Relaxed structures from a DFT study of an O vacancy near the interface of amorphous ZrO2 on amorphous SiO2

They can include metastable forms and reference structures, such as a clean host or a free molecule. Learned potentials proposed many of the starting structures, and made any amorphous part.

A periodic cell (O299Si70Zr80), relaxed in HSE06:
449
Lattice="11 11 0 -11 11 0 0 0 24.5741" pbc="T T T"
Zr -2.956 7.373 0.142
O -3.968 14.699 0.084
O 7.048 14.707 0.094
Zr -2.965 18.387 0.116
Si -2.996 13.393 0.2
Si 8.008 13.394 0.211
Zr -7.704 10.78 0.269
Zr 3.293 10.787 0.276
O 0.739 8.736 0.493
O 0.756 19.734 0.512
O 1.208 3.285 0.578
O 1.205 14.305 0.587
Zr -6.67 7.602 0.942
Zr 4.321 7.604 0.931
O -3.946 12.27 0.945
O 7.05 12.276 0.952
O -1.687 2.826 1.106
O -1.695 13.833 1.097
Zr -0.384 4.666 1.187
O -4.762 8.018 1.245
O 6.227 8.034 1.224
Zr -0.394 15.677 1.168
Zr -0.209 10.364 1.319
O -9.397 11.295 1.304
O 1.597 11.291 1.313
Zr -0.206 21.375 1.321
O -1.977 8.747 1.42
O -1.981 19.751 1.398
O -2.277 5.871 1.524
Zr -3.73 10.11 1.511
Zr 7.261 10.118 1.5
O -2.283 16.886 1.513
O -7.599 9.281 1.948
O 3.412 9.288 1.942
O -7.026 11.9 1.918
O 3.968 11.903 1.926
O -1.951 11.159 2.028
O 9.043 11.158 2.025
Zr -8.771 13.138 2.12
Zr 2.226 13.141 2.126
O 0.649 5.9 2.339
O 0.644 16.906 2.322
O 3.449 6.708 2.526
O 3.447 17.707 2.529
O -6.819 14.386 2.566
O 4.178 14.388 2.568
Zr -5.333 12.975 2.762
Zr 5.664 12.979 2.765
O 0.199 1.543 2.998
O 0.212 9.124 2.986
O -5.152 10.816 2.971
O 5.848 10.823 2.971
O 0.203 12.559 3.004
O -3.613 14.038 3.02
O 7.387 14.036 3.023
O 0.203 20.137 2.982
Zr -1.728 12.921 3.149
Zr -1.731 1.918 3.153
Zr -3.115 5.007 3.223
O -1.179 15.167 3.249
Zr -3.11 16.01 3.208
O -1.18 4.163 3.264
Zr 1.673 7.673 3.303
O -3.458 9.145 3.333
O 7.533 9.14 3.314
Zr 1.674 18.686 3.286
Zr -1.652 8.297 3.45
Zr -1.659 19.298 3.42
O 1.608 3.544 3.469
O 1.625 14.553 3.48
Zr -7.272 10.483 3.562
Zr 3.727 10.484 3.563
Zr 3.976 5.071 3.742
O -5.045 5.5 3.697
Zr 3.964 16.069 3.749
O -5.035 16.502 3.69
O -8.447 12.04 3.983
O 2.553 12.042 3.991
Zr 0.383 5.033 4.391
O -2.657 6.669 4.369
O -2.791 11.613 4.42
O 8.204 11.611 4.419
Zr 0.386 16.04 4.375
O -2.657 17.672 4.357
O -0.067 7.144 4.48
O -0.065 18.158 4.46
O -8.271 8.805 4.562
O 2.741 8.8 4.558
O 2.206 6.011 4.672
O -5.652 12.708 4.691
O 5.344 12.72 4.694
O 2.199 17.022 4.671
Zr -4.29 10.109 4.906
Zr 6.715 10.103 4.899
Zr 1.132 2.029 5.058
Zr 1.136 13.033 5.068
O -1.006 2.368 5.252
O -6.289 10.173 5.267
O 4.719 10.174 5.263
O -1 13.37 5.251
O -1.75 20.102 5.333
O 3.875 3.888 5.41
O -1.739 9.094 5.358
O 3.856 14.897 5.423
O -3.377 4.431 5.501
O -4.823 8.184 5.537
O 6.188 8.183 5.539
O -3.37 15.433 5.507
Zr -4.454 6.23 5.749
O 4.504 6.297 5.669
O -10.719 11.195 5.695
O 0.29 11.199 5.714
Zr -4.443 17.231 5.74
O 4.491 17.3 5.684
O 1.26 3.91 5.893
O 1.241 14.919 5.901
O -0.827 5.331 6.087
O -0.828 16.348 6.055
Zr -6.851 8.381 6.244
Zr 4.156 8.385 6.241
Zr -1.783 11.406 6.156
Zr 9.209 11.398 6.156
Zr -1.17 7.334 6.306
Zr -1.162 18.354 6.271
Zr -6.545 13.195 6.435
Zr 4.452 13.203 6.435
Zr -1.95 3.662 6.641
Zr -1.929 14.675 6.636
Zr 2.765 5.165 6.69
O -8.581 12.624 6.709
O 2.42 12.648 6.722
Zr 2.739 16.172 6.702
O -3.677 10.682 6.762
O 7.319 10.672 6.761
O -2.941 6.765 7.149
O 0.465 8.082 7.223
Zr -10.099 10.138 7.224
Zr 0.893 10.122 7.245
O -2.909 17.773 7.152
O -2.603 12.874 7.258
O 8.381 12.863 7.253
O 0.439 19.096 7.259
O -8.176 9.701 7.427
O 2.825 9.707 7.415
O 3.161 7.023 7.554
O -6.1 11.549 7.635
O 4.888 11.553 7.632
O 3.148 18.023 7.57
O -5.08 13.868 7.698
O 5.91 13.877 7.697
O -1.123 10.375 7.837
O 9.884 10.357 7.829
O 3.432 3.671 8.032
O -5.899 8.725 8.002
O 5.102 8.725 8
O 1.254 5.519 8.12
O 3.416 14.7 8.053
O 1.198 16.553 8.128
O 0.065 3.023 8.156
O -5.174 5.759 8.237
O 0.078 14.028 8.201
O -5.184 16.746 8.219
Zr -4.212 11.976 8.332
Zr 6.772 11.969 8.334
Zr 1.855 2.231 8.643
O -2.16 4.258 8.568
O -2.127 15.287 8.552
Zr 1.862 13.236 8.658
O -9.999 11.382 8.789
O 1.012 11.39 8.797
Zr 1.665 7.416 8.902
Zr 1.666 18.429 8.931
Zr -3.195 6.028 9.07
Zr 4.02 10.346 9.075
Zr -6.972 10.35 9.074
Zr -3.227 17.01 9.05
Zr -0.151 4.625 9.36
O -1.195 6.497 9.394
Zr -5.878 14.982 9.366
Zr 5.129 14.993 9.372
Zr -0.145 15.625 9.417
Zr -6.086 7.361 9.459
Zr 4.899 7.358 9.455
O 0.423 8.917 9.745
O -4.908 10.435 9.707
O 6.067 10.439 9.703
O 8.439 12.079 9.743
O -7.609 12.293 9.653
O 3.396 12.291 9.666
O -1.292 17.43 9.659
O -7.803 8.507 9.773
O 3.184 8.501 9.757
Zr 10.145 10.746 9.828
Zr -0.833 10.77 9.832
O -2.559 12.09 9.755
O 0.409 19.892 9.826
O -4.053 7.596 9.932
O 6.937 7.578 9.935
O 3.791 5.776 10.052
O 3.797 16.79 10.078
O -5.007 13.193 10.178
O 5.999 13.201 10.169
O -4.087 4.601 10.304
O -4.086 15.585 10.297
O 1.413 3.54 10.425
O 1.408 14.551 10.478
O 1.085 6.258 10.614
O 1.096 17.251 10.616
Zr -3.002 13.855 10.731
Zr 7.999 13.867 10.703
O -1.917 9.277 10.792
O 9.072 9.252 10.802
O -1.148 3.706 11.011
Zr -0.577 7.652 11.061
Zr -3.928 9.363 11.12
Zr 7.063 9.354 11.125
O -1.161 14.71 11.062
Zr -0.577 18.644 11.138
O -0.125 0.933 11.175
O -0.126 11.966 11.188
O -6.979 14.64 11.161
O 4.02 14.64 11.165
O -5.867 8.327 11.441
O 5.109 8.318 11.421
O -7.089 10.579 11.424
O 3.894 10.572 11.451
Zr 2.613 5.068 11.598
Zr -6.781 12.664 11.567
Zr 4.212 12.66 11.574
Zr 2.624 16.077 11.611
Zr 0.265 2.616 12.041
O -2.03 6.643 12.077
Zr 0.268 13.627 12.103
O -3.657 10.87 12.325
O 7.356 10.895 12.277
Si -6.799 9.298 12.361
Si 4.209 9.287 12.375
O -8.617 12.889 12.508
O 2.394 12.902 12.546
O -3.083 13.385 12.602
O 7.918 13.405 12.579
O 0.397 7.843 12.739
O 0.43 18.595 12.801
O 7.321 8.198 13.057
O -5.52 12.573 13.066
O 5.487 12.575 13.057
O 1.019 4.34 13.152
O 3.486 5.907 13.168
O -3.727 8.21 13.163
O -8.066 8.693 13.159
O 2.975 8.673 13.218
Si -3.965 12.166 13.226
Si 7.046 12.174 13.196
O 0.991 15.344 13.243
O 3.508 16.905 13.183
Si -2.433 18.062 13.275
Si -2.59 7.067 13.505
O -5.78 9.732 13.58
O 5.275 9.696 13.559
O 0.309 1.873 13.904
O 0.33 12.835 13.947
Si -9.157 12.417 13.993
Si 1.871 12.408 14.03
O -9.025 10.847 14.139
O -3.198 16.854 14.123
O 2.04 10.841 14.174
Si 0.09 7.603 14.294
Si 6.255 8.609 14.251
Si -4.821 8.673 14.323
O -3.266 5.885 14.365
Si 0.062 18.537 14.37
O -1.348 4.173 14.451
Si 4.348 6.044 14.523
O 5.435 7.26 14.522
O -1.511 7.814 14.462
Si -8.689 9.343 14.522
O -1.527 18.805 14.474
Si 0.249 4.569 14.602
O -5.63 7.319 14.607
Si 2.35 9.336 14.57
O -1.344 15.152 14.597
Si 4.338 17.052 14.553
O 7.483 11.873 14.718
Si 0.246 15.555 14.71
O -3.528 11.889 14.755
O -5.983 15.583 14.758
O 5.092 15.63 14.777
O 0.446 6.146 14.851
O 0.423 17.122 15.031
O 0.997 8.652 15.104
O -8.234 13.15 15.073
O 2.795 13.133 15.116
O 0.977 19.653 15.079
Si -2.578 4.779 15.333
Si -2.643 15.865 15.28
O 7.109 9.327 15.419
O -3.939 9.381 15.481
O -7.611 9.311 15.72
O 3.405 9.296 15.791
O -3.76 3.827 15.928
O 3.555 6.356 15.922
Si -3.293 10.834 15.933
Si 7.65 10.803 15.895
O -3.807 14.869 15.863
O 3.476 17.288 15.922
O 0.7 3.873 15.987
O 0.725 14.821 16.067
Si -5.418 14.897 16.117
Si 5.625 14.931 16.14
O -1.741 10.884 16.427
O -6.072 13.438 16.431
O 4.981 13.475 16.433
O 9.164 10.894 16.482
O -1.853 5.452 16.608
Si -7.626 12.993 16.558
Si 3.449 12.993 16.582
O -2.112 16.698 16.568
O 0.262 1.446 17.028
O 6.715 11.208 17.143
O -7.933 11.509 17.086
O 3.244 11.507 17.14
O 0.373 12.371 17.085
Si -7.627 9.943 17.203
Si 0.872 2.947 17.293
Si 3.383 9.925 17.275
O -4.089 11.267 17.262
Si 4.312 6.239 17.359
Si 0.949 13.888 17.356
O -5.951 15.787 17.379
O 5.078 15.835 17.388
Si 4.18 17.195 17.384
O 2.473 2.911 17.548
O 5.554 7.253 17.573
O 2.553 13.889 17.591
O -5.751 7.37 17.686
Si -0.951 11.611 17.653
Si 9.981 11.663 17.653
O -6.194 9.879 17.851
O 4.759 9.688 18.031
Si -2.109 5.715 18.171
O -8.589 9.067 18.155
O 2.322 9.14 18.207
Si -2.055 16.754 18.169
O -3.46 6.508 18.348
Si 6.169 10.335 18.363
Si -4.798 10.37 18.378
O -1.799 12.756 18.448
O 9.121 12.808 18.445
O 3.248 6.61 18.517
O 3.058 17.449 18.524
O 0.134 3.471 18.647
O -0.897 6.583 18.749
O -3.987 9.016 18.746
O 7.089 9.052 18.72
O 0.235 14.387 18.726
O -0.718 17.506 18.673
Si -4.585 7.514 18.794
Si 6.514 7.54 18.841
O -0.621 10.519 18.806
O 10.383 10.601 18.807
O -2.21 15.282 18.792
O -3.26 17.555 18.809
O -2.31 4.335 18.97
Si 2.598 7.917 19.247
Si -1.274 14.073 19.242
Si 2.614 18.862 19.225
Si -1.33 3.103 19.261
O 6.027 11.284 19.639
O -5.004 11.249 19.695
O 1.218 7.474 19.876
O 1.234 18.618 19.957
Si -0.329 7.211 20.108
Si -0.304 18.219 20.057
O -5.068 7.117 20.292
O 5.808 7.25 20.265
Si -1.089 10.203 20.326
Si 9.903 10.196 20.302
O -7.328 8.346 20.369
O -1.113 19.587 20.389
O 3.53 8.427 20.487
O -1.054 8.604 20.508
O -2.576 10.737 20.648
O 8.431 10.751 20.657
O -1.343 2.871 20.879
Si -3.978 11.489 20.897
Si 7.021 11.494 20.873
O -1.361 13.911 20.864
O -3.797 13.074 21.023
O 7.201 13.075 21.039
O -0.525 6.157 21.328
Si -6.265 7.546 21.295
Si 4.648 7.602 21.322
O -0.515 17.179 21.291
O -0.089 10.957 21.36
O -0.079 21.886 21.365
Si -2.659 13.868 21.837
Si -2.647 2.852 21.851
O 3.918 6.282 21.907
O 3.952 17.274 21.913
O -3.204 4.32 22.215
O 6.287 10.928 22.185
O -4.679 10.951 22.236
O -3.231 15.329 22.203
O -5.611 8.492 22.46
O 5.344 8.491 22.509
O 1.005 1.877 22.803
O 1.039 7.542 22.788
Si -10.564 11.343 22.817
Si 0.432 11.372 22.823
O 1.006 12.902 22.816
Si -0.335 17.61 22.843
O 1.035 18.531 22.802
Si -0.324 6.609 22.872
O -5.82 15.236 22.897
O 5.2 15.225 22.904
O 2.584 4.118 22.995
O 2.599 15.128 23.006
Si 3.857 5.156 23.083
O 1.718 10.313 23.144
Si 3.882 16.151 23.093
Si -4.887 9.725 23.23
Si 6.094 9.739 23.224
O -9.271 10.296 23.151
O -2.45 13.089 23.26
O 8.552 13.073 23.275
O -1.586 18.481 23.321
Si -4.31 4.627 23.368
O -1.572 7.478 23.354
Si -4.329 15.629 23.364
Si 1.969 2.811 23.737
Si 1.58 8.715 23.722
Si 1.588 19.698 23.734
O -4.216 6.16 23.778
Si 1.971 13.829 23.75
O -4.229 17.157 23.788
O -0.203 5.394 23.945
O -0.23 16.39 23.915
O -3.515 9.351 24.006
O 7.474 9.366 23.989
O -0.564 11.073 24.03
O 10.439 11.055 24.024
O -7.834 8.633 24.099
O 3.155 8.653 24.101
O -7.905 12.808 24.336
O 3.088 12.823 24.36
O 3.9 5.943 24.488
O -5.756 10.259 24.508
O 5.246 10.302 24.503
O 3.929 16.938 24.497
